Relaxed structures from a DFT study of these cases:
- (2,4-dimethylpentadienyl)(ethylcyclopentadienyl)ruthenium adsorbed on a full inhibitor layer of 3-hexyne (bound by hexyne → C6H9* + ½ H2; 2.8 per nm²) on bare TiN(100)
- the reaction Ru(EtCp)(dmpd) → Ru(dmpd)* + EtCp* (Ru(EtCp)(dmpd) = (2,4-dimethylpentadienyl)(ethylcyclopentadienyl)ruthenium) at a full inhibitor layer of 3-hexyne (bound by hexyne → C6H9* + ½ H2; 2.8 per nm²) on bare TiN(100)
- the reaction Ru(EtCp)(dmpd) → Ru(EtCp)* + dmpd* (Ru(EtCp)(dmpd) = (2,4-dimethylpentadienyl)(ethylcyclopentadienyl)ruthenium) at a full inhibitor layer of 3-hexyne (bound by hexyne → C6H9* + ½ H2; 2.8 per nm²) on bare TiN(100)
- (2,4-dimethylpentadienyl)(ethylcyclopentadienyl)ruthenium adsorbed on a full inhibitor layer of 3-hexyne (bound by hexyne → C6H9* + ½ H2; 2.8 per nm²), less one molecule per cell, on bare TiN(100)

They can include metastable forms and reference structures, such as a clean host or a free molecule. Learned potentials proposed many of the starting structures, and made any amorphous part.

A slab (C38H56N80RuTi80), relaxed in r2SCAN+rVV10 with the first 80 atoms held:
255
Lattice="13.3585 0 0 0 13.3585 0 0 0 27.5" pbc="T T F"
N 0 0 6
N 6.679 0 6
Ti 4.676 0.668 6
Ti 11.355 0.668 6
N 2.672 1.336 6
N 9.351 1.336 6
Ti 0.668 2.004 6
Ti 7.347 2.004 6
N 5.343 2.672 6
N 12.023 2.672 6
Ti 3.34 3.34 6
Ti 10.019 3.34 6
N 1.336 4.008 6
N 8.015 4.008 6
Ti 6.011 4.676 6
Ti 12.691 4.676 6
N 4.008 5.343 6
N 10.687 5.343 6
Ti 2.004 6.011 6
Ti 8.683 6.011 6
N 0 6.679 6
N 6.679 6.679 6
Ti 4.676 7.347 6
Ti 11.355 7.347 6
N 2.672 8.015 6
N 9.351 8.015 6
Ti 0.668 8.683 6
Ti 7.347 8.683 6
N 5.343 9.351 6
N 12.023 9.351 6
Ti 3.34 10.019 6
Ti 10.019 10.019 6
N 1.336 10.687 6
N 8.015 10.687 6
Ti 6.011 11.355 6
Ti 12.691 11.355 6
N 4.008 12.023 6
N 10.687 12.023 6
Ti 2.004 12.691 6
Ti 8.683 12.691 6
Ti 0 0 8.112
Ti 6.679 0 8.112
N 4.676 0.668 8.112
N 11.355 0.668 8.112
Ti 2.672 1.336 8.112
Ti 9.351 1.336 8.112
N 0.668 2.004 8.112
N 7.347 2.004 8.112
Ti 5.343 2.672 8.112
Ti 12.023 2.672 8.112
N 3.34 3.34 8.112
N 10.019 3.34 8.112
Ti 1.336 4.008 8.112
Ti 8.015 4.008 8.112
N 6.011 4.676 8.112
N 12.691 4.676 8.112
Ti 4.008 5.343 8.112
Ti 10.687 5.343 8.112
N 2.004 6.011 8.112
N 8.683 6.011 8.112
Ti 0 6.679 8.112
Ti 6.679 6.679 8.112
N 4.676 7.347 8.112
N 11.355 7.347 8.112
Ti 2.672 8.015 8.112
Ti 9.351 8.015 8.112
N 0.668 8.683 8.112
N 7.347 8.683 8.112
Ti 5.343 9.351 8.112
Ti 12.023 9.351 8.112
N 3.34 10.019 8.112
N 10.019 10.019 8.112
Ti 1.336 10.687 8.112
Ti 8.015 10.687 8.112
N 6.011 11.355 8.112
N 12.691 11.355 8.112
Ti 4.008 12.023 8.112
Ti 10.687 12.023 8.112
N 2.004 12.691 8.112
N 8.683 12.691 8.112
N 6.681 -0.001 10.245
N 13.351 0.002 10.24
Ti 4.703 0.654 10.22
Ti 11.338 0.69 10.246
N 2.675 1.337 10.234
Ti 0.648 2.01 10.219
Ti 7.367 1.983 10.22
N 5.351 2.673 10.236
Ti 10.046 3.343 10.24
Ti 3.347 3.353 10.218
N 1.332 4.011 10.236
N 8.016 4.01 10.241
Ti 5.988 4.703 10.222
Ti 12.661 4.673 10.216
N 4.004 5.347 10.241
Ti 2.031 6.006 10.227
Ti 8.692 6.019 10.25
N 0.005 6.679 10.24
Ti 4.692 7.342 10.237
Ti 11.345 7.333 10.24
N 2.674 8.017 10.244
Ti 0.658 8.696 10.219
Ti 7.319 8.679 10.245
N 12.013 9.348 10.241
N 5.342 9.354 10.247
Ti 3.366 10.012 10.228
Ti 10.004 10.014 10.245
N 1.344 10.687 10.239
Ti 6.035 11.357 10.236
Ti 12.689 11.352 10.219
N 4.013 12.021 10.242
N 10.679 12.026 10.249
Ti 2 12.687 10.217
Ti 8.66 12.692 10.241
N 9.354 1.336 10.257
N 12.026 2.671 10.251
N 10.681 5.344 10.255
N 6.685 6.677 10.26
N 9.342 8.015 10.253
N 8.017 10.678 10.261
Ti 2.67 1.336 12.214
Ti 5.345 2.667 12.223
Ti 1.338 4.012 12.222
Ti 8.019 4.023 12.222
Ti 0.002 6.688 12.223
Ti 2.673 8.017 12.234
Ti 1.336 10.69 12.234
Ti 4.006 12.03 12.233
Ti 10.688 12.024 12.237
Ti 0.004 13.352 12.229
N 0.69 1.997 12.333
N 7.345 2.039 12.287
N 10.001 3.329 12.335
N 6.018 4.646 12.31
N 12.719 4.698 12.292
N 4.66 7.368 12.334
Ti 9.35 8.002 12.26
N 7.344 8.657 12.318
Ti 12.037 9.363 12.255
N 6.005 11.384 12.32
Ti 6.682 0.005 12.406
N 4.662 0.673 12.352
N 11.364 0.66 12.388
Ti 9.334 1.33 12.351
Ti 12.045 2.671 12.358
N 3.332 3.322 12.362
Ti 3.987 5.324 12.381
Ti 10.709 5.315 12.417
N 1.99 6.018 12.366
N 8.684 6.002 12.385
Ti 6.627 6.659 12.378
N 11.361 7.349 12.392
N 0.673 8.685 12.374
Ti 5.331 9.37 12.4
N 3.324 10.028 12.368
N 10.028 10.019 12.362
Ti 7.996 10.677 12.362
N 12.695 11.361 12.36
N 2.003 12.694 12.388
N 8.692 12.673 12.355
C 6.728 0.362 14.611
C 3.963 5.336 14.634
C 5.394 9.578 14.639
C 12.519 2.828 14.71
C 10.894 4.897 14.703
H 8.387 8.128 14.706
H 11.963 8.645 14.743
H 9.818 9.179 14.689
C 7.88 0.86 14.84
H 4.646 2.181 14.813
H 9.304 2.399 14.847
C 11.708 3.767 14.788
C 5.108 5.836 14.831
C 6.373 6.338 14.837
C 6.583 9.986 14.842
C 7.918 10.222 14.84
H 11.094 0.382 14.933
C 9.142 1.322 14.895
H 7.495 4.485 14.943
H 9.853 4.649 14.916
H 1.081 2.029 14.961
H 6.445 7.409 15.031
H 4.76 13.036 15.03
H 13.17 0.856 15.105
H 1.899 5.431 15.081
C 8.828 9.039 15.124
H 10.741 11.028 15.117
H 8.263 11.221 15.11
H 8.454 5.951 15.217
H 12.396 6.38 15.239
C 12.39 9.524 15.212
H 2.622 3.862 15.328
H 4.04 8.105 15.286
H 3.394 9.722 15.326
H 2.917 11.774 15.328
C 0.075 1.886 15.376
C 7.489 5.484 15.401
H 10.734 6.955 15.381
C 11.749 10.782 15.418
C 5.522 0.305 15.495
C 2.8 4.938 15.471
C 11.378 6.086 15.523
C 4.296 9.14 15.55
C 10.222 0.515 15.575
C 4.945 1.698 15.752
H 1.081 8.821 15.82
C 0.339 9.608 15.809
H 1.975 13.185 15.79
H 9.839 12.889 15.853
C 12.644 11.636 16.115
H 5.684 2.345 16.229
H 8.979 8.855 16.192
C 2.544 12.34 16.185
H 4.055 1.656 16.387
C 0.491 10.914 16.38
H 12.432 12.64 16.448
H 10.56 1.009 16.492
H 7.391 5.327 16.482
H 5.774 13.187 16.451
H 11.396 5.865 16.595
H 3.401 12.727 16.734
C 0.12 2.04 16.895
C 2.965 5.248 16.956
C 4.64 9.221 17.033
H 3.141 6.316 17.103
C 1.684 11.463 17.087
H 0.406 3.059 17.16
H 0.851 1.354 17.333
H 12.503 1.841 17.341
H 5.519 8.61 17.252
H 4.869 10.25 17.321
H 3.823 4.713 17.367
Ru 12.191 9.859 17.378
H 2.075 4.965 17.525
H 2.284 10.639 17.479
H 3.816 8.863 17.658
H 9.454 10.546 17.821
H 12.708 7.112 17.878
H 1.35 12.047 17.95
C 12.133 7.917 18.328
C 10.222 9.941 18.298
H 10.392 12.596 18.512
H 11.129 7.622 18.603
H 1.426 7.93 18.608
H 9.872 8.964 18.6
C 12.902 8.816 19.126
C 11.16 10.675 19.083
C 10.97 12.149 19.322
C 0.992 8.524 19.414
H 11.92 12.679 19.407
H 1.583 9.433 19.54
C 12.379 10.08 19.534
H 13.08 10.746 20.031
H 10.408 12.308 20.249
H 1.078 7.935 20.333

A slab (C38H56N80RuTi80), relaxed in r2SCAN+rVV10 with the first 80 atoms held:
255
Lattice="13.3585 0 0 0 13.3585 0 0 0 27.5" pbc="T T F"
N 0 0 6
N 6.679 0 6
Ti 4.676 0.668 6
Ti 11.355 0.668 6
N 2.672 1.336 6
N 9.351 1.336 6
Ti 0.668 2.004 6
Ti 7.347 2.004 6
N 5.343 2.672 6
N 12.023 2.672 6
Ti 3.34 3.34 6
Ti 10.019 3.34 6
N 1.336 4.008 6
N 8.015 4.008 6
Ti 6.011 4.676 6
Ti 12.691 4.676 6
N 4.008 5.343 6
N 10.687 5.343 6
Ti 2.004 6.011 6
Ti 8.683 6.011 6
N 0 6.679 6
N 6.679 6.679 6
Ti 4.676 7.347 6
Ti 11.355 7.347 6
N 2.672 8.015 6
N 9.351 8.015 6
Ti 0.668 8.683 6
Ti 7.347 8.683 6
N 5.343 9.351 6
N 12.023 9.351 6
Ti 3.34 10.019 6
Ti 10.019 10.019 6
N 1.336 10.687 6
N 8.015 10.687 6
Ti 6.011 11.355 6
Ti 12.691 11.355 6
N 4.008 12.023 6
N 10.687 12.023 6
Ti 2.004 12.691 6
Ti 8.683 12.691 6
Ti 0 0 8.112
Ti 6.679 0 8.112
N 4.676 0.668 8.112
N 11.355 0.668 8.112
Ti 2.672 1.336 8.112
Ti 9.351 1.336 8.112
N 0.668 2.004 8.112
N 7.347 2.004 8.112
Ti 5.343 2.672 8.112
Ti 12.023 2.672 8.112
N 3.34 3.34 8.112
N 10.019 3.34 8.112
Ti 1.336 4.008 8.112
Ti 8.015 4.008 8.112
N 6.011 4.676 8.112
N 12.691 4.676 8.112
Ti 4.008 5.343 8.112
Ti 10.687 5.343 8.112
N 2.004 6.011 8.112
N 8.683 6.011 8.112
Ti 0 6.679 8.112
Ti 6.679 6.679 8.112
N 4.676 7.347 8.112
N 11.355 7.347 8.112
Ti 2.672 8.015 8.112
Ti 9.351 8.015 8.112
N 0.668 8.683 8.112
N 7.347 8.683 8.112
Ti 5.343 9.351 8.112
Ti 12.023 9.351 8.112
N 3.34 10.019 8.112
N 10.019 10.019 8.112
Ti 1.336 10.687 8.112
Ti 8.015 10.687 8.112
N 6.011 11.355 8.112
N 12.691 11.355 8.112
Ti 4.008 12.023 8.112
Ti 10.687 12.023 8.112
N 2.004 12.691 8.112
N 8.683 12.691 8.112
N 6.679 0 10.245
N 13.35 0.003 10.239
Ti 4.7 0.656 10.219
Ti 11.334 0.692 10.243
N 2.674 1.338 10.235
Ti 0.647 2.01 10.22
Ti 7.368 1.986 10.223
N 5.351 2.674 10.237
Ti 10.045 3.339 10.241
Ti 3.347 3.355 10.219
N 1.332 4.011 10.238
N 8.015 4.009 10.244
Ti 5.987 4.705 10.223
Ti 12.661 4.671 10.218
N 4.005 5.348 10.243
Ti 2.033 6.007 10.23
Ti 8.691 6.015 10.249
N 0.006 6.678 10.239
Ti 4.694 7.344 10.238
Ti 11.347 7.33 10.235
N 2.675 8.017 10.246
Ti 0.662 8.696 10.214
Ti 7.319 8.68 10.244
N 12.014 9.348 10.239
N 5.344 9.355 10.247
Ti 3.368 10.011 10.231
Ti 10.002 10.016 10.243
N 1.345 10.687 10.24
Ti 6.036 11.356 10.236
Ti 12.69 11.352 10.22
N 4.013 12.021 10.242
N 10.679 12.026 10.246
Ti 2 12.686 10.218
Ti 8.661 12.695 10.236
N 9.352 1.336 10.256
N 12.025 2.67 10.252
N 10.68 5.341 10.256
N 6.686 6.678 10.26
N 9.343 8.014 10.252
N 8.017 10.68 10.257
Ti 2.67 1.336 12.215
Ti 5.343 2.671 12.224
Ti 1.337 4.013 12.224
Ti 8.017 4.02 12.227
Ti 0.002 6.69 12.223
Ti 2.675 8.02 12.239
Ti 12.036 9.355 12.243
Ti 1.334 10.689 12.237
Ti 4.004 12.027 12.232
Ti 10.686 12.025 12.234
Ti 0.005 13.353 12.226
N 4.66 0.673 12.348
N 0.689 1.996 12.334
N 7.338 2.035 12.303
N 9.997 3.325 12.34
N 6.018 4.65 12.317
N 12.718 4.699 12.293
N 4.665 7.373 12.329
Ti 9.355 8.004 12.253
N 7.355 8.661 12.327
N 6.005 11.386 12.31
N 8.69 12.672 12.337
Ti 6.673 0.011 12.389
N 11.362 0.659 12.382
Ti 9.326 1.329 12.37
Ti 12.045 2.666 12.371
N 3.332 3.325 12.368
Ti 3.99 5.325 12.39
Ti 10.705 5.309 12.408
N 1.991 6.02 12.367
N 8.685 6.002 12.383
Ti 6.635 6.663 12.379
N 11.362 7.348 12.383
N 0.673 8.685 12.363
Ti 5.338 9.371 12.408
N 3.327 10.027 12.377
N 10.031 10.014 12.37
Ti 8.005 10.68 12.357
N 12.689 11.359 12.365
N 2.002 12.694 12.396
C 6.646 0.258 14.646
C 3.986 5.397 14.644
C 5.505 9.612 14.619
C 12.486 2.84 14.677
C 10.876 4.915 14.724
H 8.869 8.418 14.745
C 7.807 0.73 14.836
C 9.101 1.156 14.814
H 4.395 1.826 14.82
C 11.681 3.789 14.791
C 5.128 5.914 14.834
C 6.395 6.407 14.824
H 11.886 8.869 14.841
C 6.686 10.053 14.814
C 7.988 10.395 14.855
H 11.162 0.57 15.024
H 1.047 2.036 14.986
H 9.27 2.225 14.968
H 7.52 4.559 14.995
H 9.837 4.695 14.963
H 1.902 5.399 15.021
H 12.385 6.433 15.028
H 6.489 7.487 14.953
H 8.221 11.444 15.037
H 4.757 12.688 15.016
H 10.027 9.726 15.091
H 12.438 11.53 15.12
H 10.026 12.572 15.056
H 8.474 6.039 15.206
H 13.12 0.917 15.313
H 10.745 6.993 15.332
H 3.916 8.398 15.334
C 12.735 9.313 15.346
C 9.017 9.369 15.279
C 10.182 0.252 15.372
C 0.048 1.97 15.438
C 7.512 5.575 15.414
C 11.417 6.141 15.446
C 5.438 0.043 15.5
H 2.728 3.938 15.504
C 2.822 5.034 15.499
C 13.036 10.711 15.496
C 4.445 9.314 15.627
H 3.693 10.109 15.561
H 2.174 12.451 15.625
C 4.696 1.355 15.762
C 0.431 8.59 15.996
H 0.506 7.518 16.092
C 0.911 10.846 16.204
H 5.333 2.063 16.295
H 8.949 9.128 16.345
H 3.791 1.187 16.352
H 10.189 0.252 16.468
H 7.42 5.462 16.501
H 11.559 5.974 16.519
C 1.356 9.529 16.522
C 1.608 12.133 16.514
H 5.724 12.943 16.454
H 0.851 12.905 16.675
C 0.12 2.328 16.92
C 2.907 5.558 16.931
H 2.982 6.648 16.933
H 0.43 3.369 17.035
H 5.69 8.351 17.105
C 4.979 9.178 17.05
H 2.233 9.282 17.097
H 10.376 11.434 17.303
H 0.839 1.698 17.45
H 12.501 2.216 17.393
H 3.793 5.164 17.434
H 5.503 10.089 17.352
H 2.026 5.273 17.512
Ru 12.698 9.805 17.457
H 3.388 11.4 17.525
C 2.541 12.061 17.715
H 4.187 8.982 17.78
H 11.979 13.129 17.85
C 10.812 10.715 17.992
H 2.942 13.046 17.96
H 12.11 7.198 18.404
H 10.096 9.995 18.362
C 11.823 8.221 18.636
H 2.009 11.679 18.59
H 10.758 8.342 18.775
C 11.843 11.231 18.834
C 12.165 12.7 18.836
H 13.204 12.898 19.109
H 0.912 7.406 19.345
C 12.772 8.938 19.427
H 11.52 13.23 19.545
C 12.694 10.356 19.574
C 0.622 8.238 19.99
H 1.475 8.91 20.095
H 0.157 10.826 20.108
H 0.393 7.82 20.976

A slab (C24H36N80Ti80), relaxed in r2SCAN+rVV10 with the first 80 atoms held:
220
Lattice="13.3585 0 0 0 13.3585 0 0 0 25" pbc="T T F"
N 0 0 6
N 6.679 0 6
Ti 4.676 0.668 6
Ti 11.355 0.668 6
N 2.672 1.336 6
N 9.351 1.336 6
Ti 0.668 2.004 6
Ti 7.347 2.004 6
N 5.343 2.672 6
N 12.023 2.672 6
Ti 3.34 3.34 6
Ti 10.019 3.34 6
N 1.336 4.008 6
N 8.015 4.008 6
Ti 6.011 4.676 6
Ti 12.691 4.676 6
N 4.008 5.343 6
N 10.687 5.343 6
Ti 2.004 6.011 6
Ti 8.683 6.011 6
N 0 6.679 6
N 6.679 6.679 6
Ti 4.676 7.347 6
Ti 11.355 7.347 6
N 2.672 8.015 6
N 9.351 8.015 6
Ti 0.668 8.683 6
Ti 7.347 8.683 6
N 5.343 9.351 6
N 12.023 9.351 6
Ti 3.34 10.019 6
Ti 10.019 10.019 6
N 1.336 10.687 6
N 8.015 10.687 6
Ti 6.011 11.355 6
Ti 12.691 11.355 6
N 4.008 12.023 6
N 10.687 12.023 6
Ti 2.004 12.691 6
Ti 8.683 12.691 6
Ti 0 0 8.112
Ti 6.679 0 8.112
N 4.676 0.668 8.112
N 11.355 0.668 8.112
Ti 2.672 1.336 8.112
Ti 9.351 1.336 8.112
N 0.668 2.004 8.112
N 7.347 2.004 8.112
Ti 5.343 2.672 8.112
Ti 12.023 2.672 8.112
N 3.34 3.34 8.112
N 10.019 3.34 8.112
Ti 1.336 4.008 8.112
Ti 8.015 4.008 8.112
N 6.011 4.676 8.112
N 12.691 4.676 8.112
Ti 4.008 5.343 8.112
Ti 10.687 5.343 8.112
N 2.004 6.011 8.112
N 8.683 6.011 8.112
Ti 0 6.679 8.112
Ti 6.679 6.679 8.112
N 4.676 7.347 8.112
N 11.355 7.347 8.112
Ti 2.672 8.015 8.112
Ti 9.351 8.015 8.112
N 0.668 8.683 8.112
N 7.347 8.683 8.112
Ti 5.343 9.351 8.112
Ti 12.023 9.351 8.112
N 3.34 10.019 8.112
N 10.019 10.019 8.112
Ti 1.336 10.687 8.112
Ti 8.015 10.687 8.112
N 6.011 11.355 8.112
N 12.691 11.355 8.112
Ti 4.008 12.023 8.112
Ti 10.687 12.023 8.112
N 2.004 12.691 8.112
N 8.683 12.691 8.112
N 6.68 0.001 10.245
N 13.35 0.003 10.239
Ti 4.701 0.656 10.219
Ti 11.335 0.693 10.244
N 2.674 1.338 10.236
Ti 0.645 2.009 10.221
Ti 7.369 1.987 10.227
N 5.352 2.673 10.238
Ti 10.046 3.34 10.247
Ti 3.348 3.354 10.218
N 1.334 4.01 10.238
N 8.019 4.008 10.248
Ti 5.992 4.703 10.221
Ti 12.665 4.669 10.215
N 4.005 5.347 10.241
Ti 2.029 6.008 10.232
N 0.006 6.678 10.235
Ti 4.692 7.341 10.238
Ti 11.347 7.328 10.229
N 2.675 8.016 10.244
N 9.342 8.014 10.25
Ti 0.664 8.693 10.215
Ti 7.317 8.678 10.241
N 12.012 9.35 10.239
N 5.342 9.354 10.247
Ti 3.366 10.011 10.227
Ti 9.994 10.021 10.239
N 1.342 10.687 10.237
Ti 6.038 11.357 10.236
Ti 12.688 11.358 10.22
N 4.014 12.021 10.24
N 10.679 12.028 10.247
Ti 2.001 12.688 10.215
Ti 8.662 12.694 10.238
N 9.353 1.336 10.259
N 12.025 2.67 10.251
N 10.682 5.342 10.26
Ti 8.688 6.014 10.25
N 6.685 6.677 10.259
N 8.015 10.68 10.259
Ti 2.672 1.335 12.216
Ti 5.345 2.671 12.225
Ti 1.338 4.011 12.225
Ti 8.024 4.022 12.236
Ti 0.002 6.694 12.226
Ti 2.673 8.017 12.236
Ti 9.349 8.004 12.248
Ti 12.024 9.355 12.225
Ti 1.334 10.689 12.227
Ti 4.006 12.027 12.23
Ti 10.686 12.023 12.242
Ti 0.004 13.355 12.229
N 0.69 1.996 12.343
N 7.343 2.035 12.308
N 6.021 4.648 12.307
N 12.722 4.696 12.28
N 4.662 7.369 12.334
N 7.35 8.657 12.325
N 6.003 11.384 12.318
N 8.687 12.668 12.328
Ti 6.674 0.014 12.395
N 4.661 0.673 12.35
N 11.364 0.661 12.373
Ti 9.334 1.332 12.372
Ti 12.04 2.668 12.386
N 3.335 3.323 12.361
N 10.005 3.334 12.369
Ti 3.991 5.328 12.382
Ti 10.719 5.317 12.39
N 1.992 6.018 12.371
N 8.688 6.005 12.382
Ti 6.634 6.661 12.384
N 11.358 7.357 12.359
N 0.665 8.689 12.385
Ti 5.335 9.366 12.396
N 3.323 10.028 12.365
N 10.026 10.013 12.37
Ti 7.995 10.675 12.368
N 12.689 11.356 12.388
N 2.003 12.692 12.389
C 6.674 0.26 14.643
C 12.368 2.852 14.648
C 4.005 5.32 14.636
C 5.396 9.57 14.636
H 13.045 6.31 14.721
C 7.857 0.676 14.837
C 9.175 1.011 14.819
C 11.753 3.938 14.831
C 11.184 5.185 14.808
C 5.142 5.839 14.827
C 6.412 6.334 14.811
H 8.787 8.371 14.816
C 6.581 9.982 14.834
C 7.889 10.347 14.831
H 9.984 12.36 14.793
H 4.427 1.838 14.894
H 7.513 4.459 14.888
H 11.195 0.278 14.989
H 9.44 2.051 15.024
H 11.602 7.31 14.984
H 6.505 7.4 15.03
H 9.946 9.698 15.032
H 8.089 11.398 15.038
H 4.786 12.7 15.038
H 13.066 0.881 15.099
H 2.535 3.884 15.113
H 8.492 5.918 15.117
H 10.172 5.228 15.207
H 1.992 5.538 15.22
C 12.067 6.354 15.225
H 3.868 8.24 15.236
H 0.87 2.15 15.309
C 7.531 5.461 15.341
C 8.943 9.353 15.287
H 3.429 9.929 15.31
C 10.19 13.331 15.264
C 5.483 0.04 15.519
C 13.17 1.907 15.474
C 2.843 4.884 15.452
C 4.248 9.23 15.526
C 4.759 1.354 15.82
H 5.422 2.05 16.336
H 12.288 6.342 16.299
H 10.167 13.156 16.346
H 3.876 1.184 16.443
H 7.467 5.309 16.424
H 8.909 9.178 16.368
H 5.786 12.924 16.459
C 12.849 1.956 16.964
C 3.097 4.866 16.956
C 4.579 9.238 17.014
H 11.803 1.7 17.14
H 3.922 4.192 17.195
H 5.35 8.496 17.234
H 3.366 5.863 17.309
H 4.959 10.216 17.317
H 13.015 2.963 17.351
H 0.116 1.26 17.527
H 2.211 4.533 17.502
H 3.699 9.007 17.618
